Relaxed structures from a DFT study of one Ir atom on free-standing graphene with a divacancy whose 4 rim atoms are replaced by N

They can include metastable forms and reference structures, such as a clean host or a free molecule. Learned potentials proposed many of the starting structures, and made any amorphous part.

A slab (C66IrN4, net moment 3 μB), relaxed in r2SCAN+rVV10:
71
Lattice="14.7285 0 0 -7.3642 12.7552 0 0 0 14" pbc="T T F"
C 1.907 1.881 6.939
C 0.672 2.595 6.939
C 3.114 2.554 6.946
C 0.651 3.976 6.946
Ir 0.004 0.011 6.985
C 9.232 0.347 7.011
C 11.723 0.282 7.015
C 4.281 0.4 6.967
C 6.752 0.368 6.991
N 1.874 0.507 6.954
C 11.769 1.722 6.993
C 4.325 1.814 6.959
C 6.782 1.781 6.987
C 9.262 1.763 7.001
N -0.501 1.879 6.954
C 10.514 2.447 6.996
C 5.556 2.498 6.975
C 8.025 2.476 6.997
C 12.993 2.483 6.969
C -1.798 3.909 6.968
C 5.552 3.913 6.988
C 8.015 3.89 7.004
C 10.48 3.874 6.995
C 3.099 3.959 6.958
C 4.327 4.631 6.986
C 6.78 4.603 7.009
C 9.244 4.588 7.007
C 11.691 4.607 6.985
C -0.595 4.655 6.96
C 1.875 4.665 6.958
C -3.061 6.034 6.991
C 4.303 6.033 7.016
C 6.764 6.011 7.031
C 9.225 6.012 7.017
C -0.618 6.063 6.975
C 1.844 6.065 6.986
C 3.07 6.745 7.016
C 5.529 6.714 7.041
C 7.991 6.715 7.035
C 10.433 6.744 7.008
C -1.853 6.766 6.987
C 0.609 6.767 6.988
C 3.046 8.147 7.04
C 7.968 8.124 7.044
C -4.319 8.171 7.012
C -1.872 8.19 6.997
C 0.592 8.175 7.009
C -3.108 8.905 7.001
C -0.642 8.888 7.004
C 1.82 8.866 7.031
C 9.17 8.869 7.027
C -5.621 10.296 7.016
C -3.142 10.331 6.996
C -0.652 10.302 7.006
C 1.816 10.28 7.034
N 7.874 10.9 7.024
C -1.889 11.015 6.994
C 0.59 10.997 7.016
C 3.048 10.964 7.043
C -4.397 11.056 6.992
N 5.499 12.271 7.024
C -1.859 12.431 6.984
C 0.62 12.41 7.008
C 3.092 12.378 7.026
C -4.35 12.496 6.969
C 5.498 8.113 7.061
C 4.274 8.82 7.061
C 6.722 8.803 7.059
C 4.259 10.225 7.059
C 6.701 10.184 7.051
C 5.465 10.897 7.051

A slab (C66IrN4, net moment 3 μB), relaxed in r2SCAN+rVV10:
71
Lattice="14.7285 0 0 -7.3642 12.7552 0 0 0 14" pbc="T T F"
Ir -0.002 0 7.024
C 9.226 0.336 6.998
C 11.717 0.271 7.006
C 4.275 0.389 7.005
C 6.747 0.357 6.998
N 1.868 0.496 7.02
C 11.763 1.711 7.009
C 4.319 1.803 7.001
C 6.777 1.77 6.996
C 9.256 1.752 7
N -0.507 1.867 7.019
C 1.902 1.87 7.012
C 10.509 2.436 7.003
C 3.108 2.542 7.002
C 5.551 2.487 6.995
C 8.019 2.465 6.996
C 12.987 2.471 7.011
C 0.666 2.583 7.012
C -1.803 3.898 7.005
C 3.093 3.947 6.992
C 5.547 3.901 6.988
C 8.009 3.879 6.992
C 10.475 3.862 7
C 0.645 3.964 7.002
C -0.601 4.643 7.001
C 4.321 4.62 6.985
C 6.775 4.592 6.986
C 9.238 4.577 6.995
C 11.686 4.596 7.001
C 1.869 4.654 6.992
C -3.066 6.023 6.998
C 4.297 6.022 6.978
C 6.758 6 6.981
C 9.22 6.001 6.992
C -0.624 6.052 6.995
C 1.838 6.053 6.985
C 3.064 6.734 6.978
C 5.524 6.702 6.976
C 7.985 6.704 6.986
C 10.428 6.733 6.996
C -1.858 6.755 6.996
C 0.603 6.756 6.988
C 3.04 8.136 6.976
C 5.492 8.102 6.976
C 7.962 8.112 6.989
C -4.324 8.159 6.998
C -1.877 8.178 6.996
C 0.587 8.164 6.986
C 4.268 8.809 6.976
C 6.716 8.791 6.985
C -3.113 8.893 7
C -0.648 8.877 6.992
C 1.815 8.854 6.981
C 9.165 8.858 6.997
C 4.253 10.213 6.985
C 6.695 10.172 6.997
C -5.626 10.284 7.006
C -3.147 10.32 7.003
C -0.658 10.291 6.995
C 1.811 10.269 6.986
C 5.46 10.886 6.997
N 7.868 10.888 7.011
C -4.402 11.044 7.009
C -1.895 11.004 7
C 0.585 10.986 6.992
C 3.042 10.953 6.989
N 5.493 12.26 7.011
C -1.865 12.42 7.001
C 0.615 12.399 6.996
C 3.086 12.367 6.997
C -4.356 12.484 7.012

A slab (C66IrN4, net moment 3 μB), relaxed in r2SCAN+rVV10:
71
Lattice="14.7285 0 0 -7.3642 12.7552 0 0 0 14" pbc="T T F"
Ir 14.727 0 6.977
C 9.226 0.336 6.993
C 11.717 0.271 6.985
C 4.275 0.389 6.996
C 6.747 0.357 6.998
N 1.868 0.496 6.986
C 11.763 1.711 6.991
C 4.319 1.802 7.004
C 6.777 1.77 7.007
C 9.256 1.752 7.001
N -0.507 1.867 6.986
C 1.901 1.87 6.993
C 10.508 2.436 7
C 3.108 2.542 7.004
C 5.551 2.487 7.012
C 8.019 2.465 7.01
C 12.987 2.471 6.993
C 0.666 2.583 6.994
C -1.804 3.898 7.001
C 3.093 3.947 7.013
C 5.546 3.901 7.02
C 8.009 3.879 7.018
C 10.474 3.863 7.008
C 0.645 3.964 7.003
C -0.601 4.643 7.004
C 4.321 4.62 7.02
C 6.775 4.592 7.023
C 9.238 4.578 7.016
C 11.685 4.596 7.007
C 1.869 4.653 7.011
C -3.067 6.023 7.009
C 4.297 6.022 7.021
C 6.758 6 7.021
C 9.219 6.001 7.015
C -0.624 6.051 7.008
C 1.838 6.053 7.014
C 3.064 6.734 7.016
C 5.523 6.702 7.019
C 7.985 6.704 7.015
C 10.428 6.733 7.01
C -1.858 6.755 7.007
C 0.603 6.755 7.01
C 3.041 8.136 7.007
C 5.492 8.102 7.007
C 7.962 8.113 7.005
C -4.324 8.16 7.003
C -1.877 8.178 7.004
C 0.587 8.164 7.005
C 4.268 8.808 7.001
C 6.716 8.791 6.999
C -3.113 8.893 7.001
C -0.647 8.877 7.002
C 1.815 8.854 7.002
C 9.165 8.858 6.998
C 4.253 10.213 6.989
C 6.695 10.172 6.986
C -5.625 10.284 6.988
C -3.147 10.32 6.995
C -0.657 10.291 6.997
C 1.811 10.268 6.993
C 5.46 10.886 6.983
N 7.869 10.888 6.981
C -4.402 11.045 6.989
C -1.894 11.004 6.995
C 0.585 10.986 6.993
C 3.042 10.953 6.988
N 5.493 12.26 6.979
C -1.864 12.42 6.996
C 0.615 12.399 6.994
C 3.086 12.367 6.987
C -4.356 12.484 6.99
